Relaxed crystal structures

Fe8GaGe2 (Immm), relaxed in r2SCAN:
{"group": "Immm", "cell": {"a": 3.729, "b": 7.104, "c": 10.663}, "sites": [["Fe", "4g", 0, 0.269, 0], ["Fe", "4i", 0, 0, 0.161], ["Fe", "8l", 0, 0.2385, 0.3366], ["Ga", "2b", 0, 0.5, 0.5], ["Ge", "4j", 0.5, 0, 0.3278]]}

Mn3Cu3GaGe (Amm2), relaxed in r2SCAN:
{"group": "Amm2", "cell": {"a": 3.735, "b": 7.205, "c": 7.959}, "sites": [["Mn", "2a", 0, 0, 0], ["Mn", "4d", 0, 0.2405, 0.2719], ["Cu", "2b", 0.5, 0, 0.7698], ["Cu", "4e", 0.5, 0.2385, 0.5092], ["Ga", "2a", 0, 0, 0.5425], ["Ge", "2b", 0.5, 0, 0.2313]]}

Mn3Ru3GaGe (P-6m2), relaxed in r2SCAN:
{"group": "P-6m2", "cell": {"a": 5.526, "c": 4.224}, "sites": [["Ga", "1a", 0, 0, 0], ["Mn", "3j", 0.5066, 0.4934, 0], ["Ge", "1d", "1/3", "2/3", 0.5], ["Ru", "3k", 0.8367, 0.1633, 0.5]]}

CaMn3GaGe (P-6m2), relaxed in r2SCAN:
{"group": "P-6m2", "cell": {"a": 5.593, "c": 4.001}, "sites": [["Ca", "1a", 0, 0, 0], ["Ge", "1c", "1/3", "2/3", 0], ["Ga", "1e", "2/3", "1/3", 0], ["Mn", "3k", 0.4998, 0.5002, 0.5]]}

ZrMn2GaGe (I4mm), relaxed in r2SCAN:
{"group": "I4mm", "cell": {"a": 3.86, "c": 11.057}, "sites": [["Zr", "2a", 0, 0, 0], ["Mn", "4b", 0, 0.5, 0.2449], ["Ga", "2a", 0, 0, 0.3876], ["Ge", "2a", 0, 0, 0.6024]]}

LuMn2GaGe (I4mm), relaxed in r2SCAN:
{"group": "I4mm", "cell": {"a": 4.019, "c": 10.832}, "sites": [["Lu", "2a", 0, 0, 0], ["Mn", "4b", 0, 0.5, 0.2515], ["Ga", "2a", 0, 0, 0.3896], ["Ge", "2a", 0, 0, 0.6139]]}

Mg4Mn3Ga3Ge2 (P-6m2), relaxed in r2SCAN:
{"group": "P-6m2", "cell": {"a": 5.375, "c": 8.402}, "sites": [["Mn", "3j", 0.8273, 0.1727, 0], ["Ga", "3k", 0.1722, 0.8278, 0.5], ["Ge", "2g", 0, 0, 0.236], ["Mg", "2h", "1/3", "2/3", 0.1703], ["Mg", "2i", "2/3", "1/3", 0.3012]]}
